Relaxed structures from a DFT study of these cases:
- Sr3Zr2O7 (Cmc21)
- Ruddlesden-Popper Sr3Zr2O7; stress-free
- perovskite SrZrO3; stress-free
- rock-salt SrO; stress-free

They can include metastable forms, forms that only their symmetry keeps from distorting, and reference structures, such as a clean host or a free molecule. Many lattices were held, and may come from another functional. Learned potentials proposed many of the starting structures, and made any amorphous part.

A crystal, started in the Ruddlesden–Popper n = 2 structure (Sr3Zr2O7), loosely relaxed in PBEsol with the lattice free:
{"group": "C2/c", "cell": {"a": 20.816, "b": 5.823, "c": 5.785, "beta": 90.8}, "sites": [["O", "4e", 0, 0.3163, 0.75], ["O", "8f", 0.0858, 0.0367, 0.0382], ["O", "8f", 0.1105, 0.4615, 0.4628], ["O", "8f", 0.1973, 0.187, 0.7772], ["Sr", "4e", 0, 0.2526, 0.25], ["Sr", "8f", 0.1883, 0.2364, 0.2279], ["Zr", "8f", 0.0992, 0.2505, 0.7467]]}

A crystal, started in the Ruddlesden–Popper n = 2 structure (Sr3Zr2O7), relaxed in PBEsol with the lattice free:
{"group": "Cmc2_1", "cell": {"a": 20.772, "b": 5.797, "c": 5.808}, "sites": [["O", "4a", 0, 0.3232, 0.9891], ["O", "8b", 0.084, 0.0366, 0.2945], ["O", "8b", 0.1121, 0.4615, 0.7189], ["O", "8b", 0.1973, 0.184, 0.0304], ["Sr", "4a", 0, 0.2457, 0.5383], ["Sr", "8b", 0.1889, 0.2392, 0.4757], ["Zr", "8b", 0.0992, 0.2514, 0.006]]}

A crystal, started in the Ruddlesden–Popper n = 2 structure (Sr3Zr2O7), relaxed in r2SCAN+rVV10 with the lattice free:
{"group": "Cmc2_1", "cell": {"a": 20.886, "b": 5.811, "c": 5.807}, "sites": [["O", "4a", 0, 0.1803, 0.9911], ["O", "8b", 0.0846, 0.4638, 0.2939], ["O", "8b", 0.1111, 0.0379, 0.7194], ["O", "8b", 0.1972, 0.312, 0.0267], ["Sr", "4a", 0, 0.2533, 0.5353], ["Sr", "8b", 0.1888, 0.2604, 0.4796], ["Zr", "8b", 0.099, 0.2487, 0.0064]]}

A crystal, started in the Ruddlesden–Popper n = 2 structure (Sr3Zr2O7), relaxed in LDA with the lattice free:
{"group": "Cmc2_1", "cell": {"a": 20.583, "b": 5.745, "c": 5.76}, "sites": [["O", "4a", 0, 0.326, 0.9879], ["O", "8b", 0.0834, 0.0377, 0.2956], ["O", "8b", 0.1126, 0.4601, 0.7175], ["O", "8b", 0.1975, 0.182, 0.0319], ["Sr", "4a", 0, 0.245, 0.5405], ["Sr", "8b", 0.1891, 0.2399, 0.474], ["Zr", "8b", 0.0992, 0.2514, 0.0061]]}
